Relaxed point defects in Tl2Ir2O7 (Imma)

Each is one defect in a periodic cell, named by the atoms that it adds and removes. Nearby atoms may have rearranged, and its site needn't be the most stable one. Unless it was free, the lattice is the bulk crystal's, which may come from another functional.

One O vacancy (Ir16O55Tl16, net moment 6.3 μB), relaxed in r2SCAN:
87
Lattice="7.2149 0 -7.3839 -7.2149 -10.1312 0 -14.4299 -20.2624 -14.7678" pbc="T T T"
Tl -7.215 -20.221 -21.912
Tl -12.61 -27.819 -20.406
Ir -9.024 -22.791 -20.3
O -10.824 -22.961 -19.594
O -12.932 -24.156 -18.95
O -8.764 -21.454 -18.891
Tl -10.827 -25.236 -18.529
O -8.668 -19.095 -17.987
O -5.683 -16.348 -18.001
O -14.43 -24.327 -16.766
Ir -16.215 -27.849 -16.648
Ir -5.43 -17.718 -16.648
Tl -12.655 -22.729 -16.543
O -10.812 -21.217 -16.473
O -3.653 -14.211 -16.498
O -7.215 -17.522 -15.951
O -19.491 -29.18 -15.244
O -16.538 -26.508 -15.246
O -9.245 -19.07 -15.221
O -5.106 -16.377 -15.246
Ir -10.789 -20.239 -14.76
Tl -7.215 -15.266 -14.837
Ir -3.626 -15.17 -14.795
O -16.48 -24.132 -14.334
O -12.269 -21.441 -14.284
O -5.165 -14.001 -14.334
O -2.107 -11.298 -14.29
O -14.43 -22.63 -13.602
O -18.012 -26.268 -13.084
O -10.76 -19.301 -13.057
Tl -9.011 -17.727 -12.958
Tl -5.419 -17.727 -12.958
Ir -5.406 -12.66 -12.916
O -7.215 -16.186 -12.815
O 0 -9.168 -12.763
O -3.606 -12.83 -12.211
O -15.92 -24.166 -11.558
O -5.724 -14.035 -11.558
O -12.88 -21.454 -11.508
O -1.524 -11.332 -11.508
Ir -7.215 -15.234 -11.106
Tl -3.603 -15.105 -11.145
Ir -14.43 -20.324 -10.989
Tl -10.816 -20.161 -11.022
O -8.761 -16.403 -10.668
O 1.546 -6.272 -10.668
O -12.977 -19.095 -10.604
O -1.489 -8.969 -10.592
O -10.833 -17.904 -9.964
O -14.43 -21.316 -9.378
O -7.215 -14.259 -9.403
Tl -9.052 -12.714 -9.259
Tl -5.378 -12.714 -9.259
Ir -9.029 -17.728 -9.239
Tl 5.44 -2.466 -9.159
O -3.618 -11.086 -9.089
O 3.653 -4.08 -9.115
O 0 -7.409 -8.546
O -9.337 -16.328 -7.908
O -2.154 -8.917 -7.86
O 2.122 -6.196 -7.908
O -12.4 -19.07 -7.837
Tl 0 -5.134 -7.459
Ir -3.641 -10.108 -7.377
Tl -7.215 -10.25 -7.303
O -9.307 -13.984 -6.962
O 2.092 -3.853 -6.962
O -5.108 -11.298 -6.906
O -2.16 -11.31 -6.9
O -7.215 -12.512 -6.253
O -10.848 -16.137 -5.7
O -3.67 -9.169 -5.673
Tl -1.82 -7.556 -5.639
Ir -9.019 -12.664 -5.541
Ir -5.411 -12.664 -5.541
O 0 -5.952 -5.408
O -8.713 -14.025 -4.183
O -5.691 -11.332 -4.124
Ir -7.215 -10.15 -3.662
Ir 0 -5.058 -3.711
Tl -3.614 -10.03 -3.638
O -5.726 -8.969 -3.208
O -1.532 -6.217 -3.233
O -3.597 -7.773 -2.58
O -7.215 -11.053 -1.924
Ir -5.401 -7.597 -1.855
Ir -3.589 -5.039 -0.027
